Relaxed structures: Al0.6875Ga0.3125N/AlN on Al0.47Ga0.53N(10−10)

Each layer is strained to the substrate's lattice, and an alloy is one quasirandom cell.

Bulk Al0.6875Ga0.3125N, strained in its (10-10) plane (11 Al, 5 Ga and 16 N atoms), relaxed in r2SCAN+rVV10:
32
Lattice="10.164 0 0 0 6.288 0 0 -3.144 5.3916" pbc="T T T"
N 0.7 1.572 0.901
Al 3.8 1.574 0.899
N 5.71 1.575 0.903
Ga 8.89 1.571 0.898
N 0.684 4.718 0.942
Ga 3.818 4.713 0.908
N 5.778 4.713 0.905
Ga 8.878 4.716 0.904
Al 1.283 0.004 1.796
N 3.184 0.034 1.813
Al 6.318 0.007 1.798
N 8.208 0.005 1.792
Al 1.271 3.141 1.803
N 3.174 3.109 1.816
Al 6.331 3.137 1.801
N 8.231 3.138 1.83
N 0.678 -0.037 3.58
Al 3.812 -0.006 3.595
N 5.719 -0.002 3.601
Ga 8.88 -0.005 3.598
Al 3.815 3.15 3.593
N 5.715 3.146 3.597
Al 8.875 3.148 3.595
N 0.62 3.184 3.58
N 3.234 1.574 4.448
Al 1.281 -1.577 4.489
N 3.196 -1.575 4.486
Al 6.317 -1.575 4.492
N 8.219 -1.608 4.471
Ga 1.276 1.579 4.483
Al 6.329 1.575 4.483
N 8.236 1.606 4.466

Bulk AlN, strained in its (10-10) plane (AlN), relaxed in r2SCAN+rVV10:
{"group": "Cmc2_1", "cell": {"a": 3.144, "b": 5.32, "c": 5.082}, "sites": [["Al", "4a", 0, 0.1673, 0.7516], ["N", "4a", 0, 0.1689, 0.3734]]}

A superlattice of the two layers (54 Al, 10 Ga and 64 N atoms), relaxed in r2SCAN:
128
Lattice="10.164 0 0 0 6.288 0 0 0 21.4231" pbc="T T T"
N 0.702 1.573 0.917
Al 3.804 1.575 0.911
N 5.718 1.576 0.915
Ga 8.895 1.578 0.894
N 0.708 4.717 0.908
Ga 3.81 4.713 0.904
N 5.777 4.713 0.912
Ga 8.894 4.712 0.892
N 3.19 0.034 1.82
Al 6.322 0.005 1.804
N 8.215 0.002 1.782
Al 1.275 3.147 1.804
N 3.179 3.11 1.825
Al 6.335 3.14 1.81
N 8.236 3.143 1.833
Al 1.288 6.287 1.795
N 5.72 3.146 3.604
Al 8.88 3.15 3.598
N 0.624 3.186 3.581
Al 3.819 3.151 3.599
N 0.682 6.248 3.579
Al 3.818 6.281 3.6
N 5.726 6.286 3.606
Ga 8.884 6.282 3.595
Ga 1.28 1.578 4.483
N 3.239 1.574 4.454
Al 6.335 1.575 4.488
N 8.242 1.606 4.47
Al 1.286 4.711 4.491
N 3.201 4.714 4.491
Al 6.323 4.713 4.497
N 8.224 4.682 4.477
N 0.69 1.573 6.335
Ga 3.822 1.569 6.307
N 5.785 1.57 6.3
Ga 8.883 1.572 6.305
N 0.705 4.715 6.293
Al 3.805 4.718 6.294
N 5.715 4.719 6.297
Ga 8.896 4.716 6.298
Al 1.288 3.149 7.189
N 3.189 3.182 7.21
Al 6.323 3.152 7.192
N 8.214 3.15 7.201
N 3.178 6.25 7.212
Al 1.275 6.283 7.196
Al 6.336 6.28 7.194
N 8.235 6.282 7.236
N 0.623 0.034 8.969
Al 3.816 0 8.99
N 5.721 0.002 8.987
Al 8.875 0.001 9.004
N 0.682 3.11 8.97
Al 3.814 3.142 8.993
N 5.727 3.142 8.993
Ga 8.881 3.142 9.013
N 8.239 1.533 9.907
Al 1.272 1.565 9.876
N 3.189 1.568 9.866
Al 6.332 1.568 9.875
Ga 1.28 4.722 9.882
N 3.249 4.718 9.878
Al 6.33 4.72 9.876
N 8.244 4.754 9.907
N 0.642 1.571 11.666
Al 3.799 1.571 11.661
N 5.717 1.571 11.669
Al 8.88 1.567 11.676
N 0.621 4.716 11.717
Al 3.812 4.716 11.675
N 5.727 4.716 11.675
Al 8.87 4.72 11.683
N 3.179 0 12.538
Al 6.34 0.002 12.547
N 3.18 3.143 12.536
Al 6.34 3.141 12.544
N 8.261 3.14 12.542
Al 1.258 0.004 12.555
N 8.259 0.003 12.554
Al 1.258 3.139 12.552
N 0.639 0.003 14.343
Al 3.798 0 14.328
N 5.719 0 14.336
Al 8.881 0.001 14.335
N 0.639 3.141 14.341
Al 3.799 3.143 14.327
N 5.72 3.143 14.335
Al 8.88 3.143 14.329
Al 1.259 1.572 15.214
N 3.18 1.572 15.199
Al 6.339 1.572 15.209
N 8.261 1.573 15.2
Al 1.258 4.716 15.211
N 3.18 4.715 15.2
Al 6.338 4.716 15.208
N 8.261 4.715 15.199
N 0.638 1.572 17.001
Al 3.799 1.572 16.986
N 5.72 1.572 16.998
Al 8.88 1.572 16.984
N 0.64 4.716 17.001
Al 3.798 4.716 16.99
N 5.72 4.716 16.999
Al 8.88 4.716 16.985
N 8.261 3.144 17.85
Al 1.258 0.001 17.873
N 3.18 0.003 17.86
Al 6.339 0.001 17.872
N 8.261 0.001 17.851
Al 1.258 3.143 17.872
N 3.179 3.141 17.86
Al 6.339 3.144 17.872
Al 3.802 0.005 19.647
Al 8.883 0.003 19.635
Al 3.802 3.139 19.646
Al 8.883 3.142 19.631
N 0.639 0.004 19.665
N 5.718 0 19.664
N 0.639 3.141 19.663
N 5.717 3.144 19.662
Al 1.27 1.573 20.538
N 3.19 1.573 20.536
Al 6.33 1.573 20.541
N 8.246 1.575 20.479
Al 1.261 4.716 20.527
N 3.171 4.716 20.483
Al 6.342 4.715 20.531
N 8.255 4.714 20.473
